Relaxed surfaces of YNi6Ge4 (P-6m2)

Miller indices refer to the conventional cell with roughly a = 6.8 Å, c = 3.8 Å. A slab's termination, or an adsorbate's site, needn't be the most stable one. Unless it was free, the lattice is the bulk crystal's, which may come from another functional.

A (0001) slab (12 Ge, 18 Ni and 3 Y atoms), relaxed in RPBE with the first 16 atoms held:
33
Lattice="6.8847 0 0 -3.4423 5.9623 0 0 0 24.8264" pbc="T T F"
Ge 0 3.975 6.232
Y 0 0 6.443
Ni 3.442 0.46 6.598
Ni 2.12 2.751 6.598
Ni 4.765 2.751 6.598
Ge 1.965 1.134 8.341
Ge 4.92 1.134 8.341
Ni 0 2.452 8.257
Ge 3.442 3.694 8.341
Ni -1.319 4.736 8.257
Ni 1.319 4.736 8.257
Y 0 0 10.211
Ni 3.442 0.441 10.211
Ni 2.103 2.761 10.211
Ni 4.781 2.761 10.211
Ge 0 3.975 10.211
Ge 1.98 1.143 12.131
Ge 4.905 1.143 12.131
Ni 0 2.44 12.088
Ge 3.442 3.676 12.131
Ni -1.33 4.743 12.088
Ni 1.33 4.743 12.088
Ge 0 3.975 13.944
Ni 3.442 0.46 14.026
Ni 2.12 2.751 14.026
Ni 4.765 2.751 14.026
Y 0 0 14.12
Ni 0 2.397 15.69
Ni -1.366 4.764 15.69
Ni 1.366 4.764 15.69
Ge 2.043 1.18 16.058
Ge 4.842 1.18 16.058
Ge 3.442 3.603 16.058

A (0001) slab with O added as an adsorbate (12 Ge, 18 Ni, 1 O and 3 Y atoms), relaxed in RPBE with the first 17 atoms held:
34
Lattice="6.8847 0 0 -3.4423 5.9623 0 0 0 24.8264" pbc="T T F"
Ge 2.045 1.181 6.271
Ge 4.84 1.181 6.271
Ge 3.442 3.601 6.271
Ni 0 2.394 6.626
Ni -1.369 4.765 6.626
Ni 1.369 4.765 6.626
Y 0 0 8.21
Ni 3.442 0.462 8.307
Ni 2.122 2.75 8.307
Ni 4.763 2.75 8.307
Ge 0 3.975 8.361
Ge 1.98 1.143 10.211
Ge 4.904 1.143 10.211
Ni 0 2.447 10.211
Ge 3.442 3.675 10.211
Ni -1.323 4.739 10.211
Ni 1.323 4.739 10.211
Y 0 0.057 12.089
Ni 2.071 2.756 12.077
Ni 4.814 2.756 12.077
Ge 0 3.98 12.135
Ni 3.442 0.457 12.161
Ge 3.442 3.664 13.848
Ni -1.338 4.784 13.993
Ni 1.338 4.784 13.993
Ge 1.9 1.166 14.068
Ge 4.985 1.166 14.068
Ni 0 2.519 14.149
Ni 3.442 0.436 15.692
Ni 2.165 2.863 15.779
Ni 4.719 2.863 15.779
Ge 0 4.047 16.024
Y 3.442 5.623 16.1
O 3.442 3.759 16.973
